Relaxed structures from a DFT study of Os on Mo's site in Mo (Im-3m)

They can include metastable forms and reference structures, such as a clean host or a free molecule. Learned potentials proposed many of the starting structures, and made any amorphous part.

A periodic cell (Mo215Os), relaxed in r2SCAN:
216
Lattice="-9.4532 9.4532 9.4532 9.4532 -9.4532 9.4532 9.4532 9.4532 -9.4532" pbc="T T T"
Mo 7.872 7.872 -7.872
Mo 6.298 6.298 -6.298
Mo 9.453 6.305 -6.305
Mo 6.305 9.453 -6.305
Mo 4.727 4.727 -4.727
Mo 7.878 4.727 -4.727
Mo 11.029 4.727 -4.727
Mo 4.727 7.878 -4.727
Mo 7.878 7.878 -4.73
Mo 4.727 11.029 -4.727
Mo 3.155 3.155 -3.155
Mo 6.303 3.151 -3.151
Mo 9.453 3.15 -3.15
Mo 12.604 3.151 -3.151
Mo 3.151 6.303 -3.151
Mo 6.302 6.302 -3.151
Mo 9.453 6.302 -3.152
Mo 3.15 9.453 -3.15
Mo 6.302 9.453 -3.152
Mo 3.151 12.604 -3.151
Mo 1.582 1.582 -1.582
Mo 4.724 1.575 -1.575
Mo 7.877 1.575 -1.575
Mo 11.029 1.575 -1.575
Mo 14.183 1.575 -1.575
Mo 1.575 4.724 -1.575
Mo 4.726 4.726 -1.575
Mo 7.877 4.727 -1.576
Mo 11.029 4.727 -1.576
Mo 1.575 7.877 -1.575
Mo 4.727 7.877 -1.576
Mo 7.878 7.878 -1.576
Mo 1.575 11.029 -1.575
Mo 4.727 11.029 -1.576
Mo 1.575 14.183 -1.575
Os 0 0 0
Mo 3.125 0 0
Mo 6.291 0 0
Mo 9.453 0 0
Mo 12.616 0 0
Mo 15.782 0 0
Mo 0 3.125 0
Mo 3.148 3.148 0
Mo 6.301 3.151 0
Mo 9.453 3.15 0
Mo 12.605 3.151 0
Mo 0 6.291 0
Mo 3.151 6.301 0
Mo 6.303 6.303 0
Mo 9.453 6.303 0
Mo 0 9.453 0
Mo 3.15 9.453 0
Mo 6.303 9.453 0
Mo 0 12.616 0
Mo 3.151 12.605 0
Mo 0 15.782 0
Mo 1.582 -1.582 1.582
Mo 4.724 -1.575 1.575
Mo 7.877 -1.575 1.575
Mo 11.029 -1.575 1.575
Mo 14.183 -1.575 1.575
Mo -1.582 1.582 1.582
Mo 1.582 1.582 1.582
Mo 4.724 1.575 1.575
Mo 7.877 1.575 1.575
Mo 11.029 1.575 1.575
Mo 14.183 1.575 1.575
Mo -1.575 4.724 1.575
Mo 1.575 4.724 1.575
Mo 4.726 4.726 1.575
Mo 7.877 4.727 1.576
Mo 11.029 4.727 1.576
Mo -1.575 7.877 1.575
Mo 1.575 7.877 1.575
Mo 4.727 7.877 1.576
Mo 7.878 7.878 1.576
Mo -1.575 11.029 1.575
Mo 1.575 11.029 1.575
Mo 4.727 11.029 1.576
Mo -1.575 14.183 1.575
Mo 1.575 14.183 1.575
Mo 0 0 3.125
Mo 3.148 0 3.148
Mo 0 3.148 3.148
Mo 3.155 -3.155 3.155
Mo 6.303 -3.151 3.151
Mo 9.453 -3.15 3.15
Mo 12.604 -3.151 3.151
Mo 6.301 0 3.151
Mo 9.453 0 3.15
Mo 12.605 0 3.151
Mo -3.155 3.155 3.155
Mo 3.155 3.155 3.155
Mo 6.303 3.151 3.151
Mo 9.453 3.15 3.15
Mo 12.604 3.151 3.151
Mo -3.151 6.303 3.151
Mo 0 6.301 3.151
Mo 3.151 6.303 3.151
Mo 6.302 6.302 3.151
Mo 9.453 6.302 3.152
Mo -3.15 9.453 3.15
Mo 0 9.453 3.15
Mo 3.15 9.453 3.15
Mo 6.302 9.453 3.152
Mo -3.151 12.604 3.151
Mo 0 12.605 3.151
Mo 3.151 12.604 3.151
Mo 4.727 -4.727 4.727
Mo 7.878 -4.727 4.727
Mo 11.029 -4.727 4.727
Mo 1.575 -1.575 4.724
Mo 4.726 -1.575 4.726
Mo 7.877 -1.576 4.727
Mo 11.029 -1.576 4.727
Mo -1.575 1.575 4.724
Mo 1.575 1.575 4.724
Mo 4.726 1.575 4.726
Mo 7.877 1.576 4.727
Mo 11.029 1.576 4.727
Mo -4.727 4.727 4.727
Mo -1.575 4.726 4.726
Mo 1.575 4.726 4.726
Mo 4.727 4.727 4.727
Mo 7.878 4.727 4.727
Mo 11.029 4.727 4.727
Mo -4.727 7.878 4.727
Mo -1.576 7.877 4.727
Mo 1.576 7.877 4.727
Mo 4.727 7.878 4.727
Mo 7.878 7.878 4.73
Mo -4.727 11.029 4.727
Mo -1.576 11.029 4.727
Mo 1.576 11.029 4.727
Mo 4.727 11.029 4.727
Mo 6.298 -6.298 6.298
Mo 9.453 -6.305 6.305
Mo 3.151 -3.151 6.303
Mo 6.302 -3.151 6.302
Mo 9.453 -3.152 6.302
Mo 0 0 6.291
Mo 3.151 0 6.301
Mo 6.303 0 6.303
Mo 9.453 0 6.303
Mo -3.151 3.151 6.303
Mo 0 3.151 6.301
Mo 3.151 3.151 6.303
Mo 6.302 3.151 6.302
Mo 9.453 3.152 6.302
Mo -6.298 6.298 6.298
Mo -3.151 6.302 6.302
Mo 0 6.303 6.303
Mo 3.151 6.302 6.302
Mo 6.298 6.298 6.298
Mo 9.453 6.305 6.305
Mo -6.305 9.453 6.305
Mo -3.152 9.453 6.302
Mo 0 9.453 6.303
Mo 3.152 9.453 6.302
Mo 6.305 9.453 6.305
Mo 7.872 -7.872 7.872
Mo 4.727 -4.727 7.878
Mo 7.878 -4.73 7.878
Mo 1.575 -1.575 7.877
Mo 4.727 -1.576 7.877
Mo 7.878 -1.576 7.878
Mo -1.575 1.575 7.877
Mo 1.575 1.575 7.877
Mo 4.727 1.576 7.877
Mo 7.878 1.576 7.878
Mo -4.727 4.727 7.878
Mo -1.576 4.727 7.877
Mo 1.576 4.727 7.877
Mo 4.727 4.727 7.878
Mo 7.878 4.73 7.878
Mo -7.872 7.872 7.872
Mo -4.73 7.878 7.878
Mo -1.576 7.878 7.878
Mo 1.576 7.878 7.878
Mo 4.73 7.878 7.878
Mo 7.872 7.872 7.872
Mo 6.305 -6.305 9.453
Mo 3.15 -3.15 9.453
Mo 6.302 -3.152 9.453
Mo 0 0 9.453
Mo 3.15 0 9.453
Mo 6.303 0 9.453
Mo -3.15 3.15 9.453
Mo 0 3.15 9.453
Mo 3.15 3.15 9.453
Mo 6.302 3.152 9.453
Mo -6.305 6.305 9.453
Mo -3.152 6.302 9.453
Mo 0 6.303 9.453
Mo 3.152 6.302 9.453
Mo 6.305 6.305 9.453
Mo 4.727 -4.727 11.029
Mo 1.575 -1.575 11.029
Mo 4.727 -1.576 11.029
Mo -1.575 1.575 11.029
Mo 1.575 1.575 11.029
Mo 4.727 1.576 11.029
Mo -4.727 4.727 11.029
Mo -1.576 4.727 11.029
Mo 1.576 4.727 11.029
Mo 4.727 4.727 11.029
Mo 3.151 -3.151 12.604
Mo 0 0 12.616
Mo 3.151 0 12.605
Mo -3.151 3.151 12.604
Mo 0 3.151 12.605
Mo 3.151 3.151 12.604
Mo 1.575 -1.575 14.183
Mo -1.575 1.575 14.183
Mo 1.575 1.575 14.183
Mo 0 0 15.782
